Relaxed surfaces of Na3Zr4Se7 (C2/m)

Miller indices refer to the conventional cell with roughly a = 13.3 Å, b = 3.9 Å, c = 12.1 Å, beta = 95.8°. A slab's termination, or an adsorbate's site, needn't be the most stable one. Unless it was free, the lattice is the bulk crystal's, which may come from another functional.

A (10-2) slab (12 Na, 28 Se and 16 Zr atoms), relaxed in r2SCAN with the first 28 atoms held:
56
Lattice="3.8449 0 0 0 28.6913 0 0 0 23.7441" pbc="T T F"
Zr 1.922 5.709 10.281
Se 0 11.986 10.324
Se 0 3.81 10.356
Na 1.922 17.867 10.423
Zr 1.922 26.367 10.366
Na 1.922 1.763 10.54
Na 1.922 9.815 10.481
Se 0 19.977 10.494
Se 0 24.161 10.481
Se 0 28.344 10.469
Se 0 7.644 10.638
Se 0 15.82 10.607
Zr 1.922 21.954 10.597
Zr 1.922 13.921 10.682
Se 1.922 5.694 13.106
Zr 0 20.075 13.147
Se 1.922 26.209 13.137
Zr 0 28.108 13.062
Na 0 11.575 13.204
Se 1.922 22.052 13.25
Na 0 3.523 13.263
Se 1.922 13.685 13.275
Se 1.922 17.869 13.263
Na 0 24.162 13.321
Se 1.922 1.352 13.42
Se 1.922 9.528 13.388
Zr 0 15.662 13.378
Zr 0 7.629 13.463
Se 1.922 10.343 7.268
Se 1.922 18.519 7.337
Se 1.922 1.753 7.383
Se 1.922 5.691 7.437
Se 1.922 26.571 7.492
Na 0 8.032 7.602
Na 0 16.314 7.588
Na 0 24.362 7.595
Se 1.922 14.06 7.702
Zr 0 3.821 7.824
Zr 0 12.155 7.813
Se 1.922 22.175 7.762
Zr 0 20.291 8.022
Zr 0 28.43 7.977
Zr 1.922 21.738 15.722
Zr 1.922 13.599 15.767
Zr 1.922 1.183 15.931
Zr 1.922 9.517 15.92
Se 0 19.854 15.982
Se 0 27.97 16.042
Na 1.922 5.306 16.143
Na 1.922 17.667 16.149
Na 1.922 25.716 16.156
Se 0 7.647 16.307
Se 0 15.459 16.252
Se 0 11.585 16.361
Se 0 23.511 16.408
Se 0 2.995 16.476

A (20-3) slab (18 Na, 42 Se and 24 Zr atoms), relaxed in r2SCAN with the first 32 atoms held:
84
Lattice="7.6898 0 0 1.9225 22.5712 0 0 0 25.6056" pbc="T T F"
Na 1.922 2.785 11.035
Na 5.767 2.785 11.035
Se 3.845 0.682 11.225
Se 7.69 0.682 11.225
Zr 3.845 21.279 11.366
Zr 7.69 21.279 11.366
Se 1.922 19.103 11.753
Se 5.767 19.103 11.753
Zr 3.845 16.928 12.139
Zr 7.69 16.928 12.139
Se 1.922 14.953 12.281
Se 5.767 14.953 12.281
Na 3.845 12.85 12.47
Na 7.69 12.85 12.47
Se 1.922 10.842 12.905
Se 5.767 10.842 12.905
Se 1.922 7.002 13.097
Se 5.767 7.002 13.097
Zr 3.845 8.966 13.213
Zr 7.69 8.966 13.213
Na 3.845 4.867 13.52
Na 7.69 4.867 13.52
Zr 3.845 0.767 13.827
Zr 7.69 0.767 13.827
Se 1.922 2.732 13.944
Se 5.767 2.732 13.944
Se 3.845 21.463 14.135
Se 7.69 21.463 14.135
Na 1.922 19.455 14.57
Na 5.767 19.455 14.57
Se 3.845 17.352 14.76
Se 7.69 17.352 14.76
Se 1.776 6.132 7.362
Na 7.525 8.105 7.454
Se 5.747 5.954 7.655
Se 1.998 2.201 7.992
Se 5.788 2.267 8.013
Zr 7.825 4.2 8.262
Zr 3.581 4.464 8.303
Se 3.877 21.018 8.506
Se 7.754 20.971 8.502
Zr 3.944 0.268 8.773
Zr 7.701 0.353 8.766
Na 1.963 18.85 8.882
Na 5.781 18.862 8.88
Se 7.691 13.031 9.343
Se 3.855 16.725 9.295
Se 7.697 16.73 9.294
Se 3.848 13.036 9.358
Zr 1.926 14.893 9.793
Zr 5.776 14.892 9.793
Na 5.752 10.844 9.919
Na 1.91 10.866 9.92
Zr 2.064 6.498 10.102
Zr 5.615 6.756 10.307
Se 7.697 8.594 10.262
Se 3.781 8.654 10.268
Se 7.659 4.846 10.752
Se 3.91 4.728 10.869
Zr 1.934 15.351 14.95
Zr 5.754 15.341 14.954
Zr 2.245 11.104 15.393
Zr 5.483 11.147 15.404
Se 7.687 13.123 15.387
Se 3.838 13.282 15.43
Se 7.709 9.435 15.921
Se 3.89 9.104 16.031
Na 1.895 6.97 16.132
Na 5.834 6.964 16.174
Zr 1.933 2.857 16.458
Zr 5.768 2.853 16.457
Se 3.849 0.974 16.795
Se 7.697 0.983 16.806
Se 3.852 4.711 16.796
Se 7.697 4.715 16.794
Na 3.846 21.324 17.193
Na 7.696 21.324 17.193
Zr 3.849 17.321 17.257
Zr 7.692 17.326 17.255
Se 1.926 19.174 17.719
Se 5.769 19.175 17.719
Se 1.945 15.5 17.759
Se 5.751 15.497 17.761
Na 7.699 13.555 18.159

A (10-1) slab (18 Na, 42 Se and 24 Zr atoms), relaxed in r2SCAN with the first 32 atoms held:
84
Lattice="7.6898 0 0 0 17.0405 0 0 0 29.0478" pbc="T T F"
Se 1.922 11.323 12.025
Se 5.767 11.323 12.025
Na 1.922 2.552 12.183
Na 5.767 2.552 12.183
Na 0 9.449 12.867
Na 3.845 9.449 12.867
Se 0 0.678 13.025
Se 3.845 0.678 13.025
Se 1.922 7.431 13.488
Se 5.767 7.431 13.488
Zr 1.922 15.947 13.715
Zr 5.767 15.947 13.715
Zr 0 5.529 14.037
Zr 3.845 5.529 14.037
Se 0 14.002 14.009
Se 3.845 14.002 14.009
Se 1.922 3.481 14.866
Se 5.767 3.481 14.866
Na 1.922 12.001 14.866
Na 5.767 12.001 14.866
Zr 0 1.432 15.695
Zr 3.845 1.432 15.695
Se 0 10 15.723
Se 3.845 10 15.723
Zr 1.922 8.054 16.017
Zr 5.767 8.054 16.017
Se 1.922 16.571 16.244
Se 5.767 16.571 16.244
Se 0 6.284 16.707
Se 3.845 6.284 16.707
Na 0 14.553 16.865
Na 3.845 14.553 16.865
Na 0 7.453 7.416
Se 1.947 5.647 8.218
Se 5.743 5.647 8.218
Se 7.688 11.965 8.316
Na 1.922 13.964 8.252
Na 5.766 13.965 8.255
Se 3.845 11.973 8.387
Se 1.913 2.084 9.133
Se 5.777 2.084 9.132
Zr 0.001 3.983 9.16
Zr 3.845 4.048 9.212
Zr 1.895 10.538 9.613
Zr 5.793 10.536 9.614
Se 3.844 8.535 9.935
Se 7.689 8.485 10.012
Na 3.845 0.097 10.166
Na 7.689 0.089 10.168
Zr 2.227 6.481 10.896
Zr 5.458 6.483 10.894
Se 1.92 14.976 10.875
Se 5.77 14.976 10.878
Zr 0.002 12.919 11.031
Zr 3.843 12.951 11.068
Se 7.687 4.793 11.531
Se 3.845 4.456 11.693
Se 5.818 12.641 17.443
Se 1.89 12.52 17.598
Na 1.998 4.409 17.655
Na 5.703 4.405 17.653
Se 0.017 2.499 18.065
Se 3.85 2.142 18.22
Zr 7.503 10.824 18.468
Zr 3.991 11.015 18.54
Zr 1.618 0.416 18.82
Zr 6.092 0.444 18.814
Se 5.719 8.888 18.799
Se 1.903 8.992 18.835
Na 0.001 6.813 19.645
Se 3.869 15.579 19.6
Na 3.82 6.844 19.692
Se 7.675 15.402 19.667
Zr 5.526 13.385 19.903
Zr 2.073 13.611 19.912
Zr 0.008 2.845 20.565
Zr 3.856 2.878 20.623
Se 5.753 4.806 20.641
Se 1.946 4.808 20.66
Se 7.67 12.043 20.897
Se 3.729 11.918 21.17
Se 1.924 1.212 21.447
Se 5.784 1.216 21.449
Na 1.77 9.987 21.516
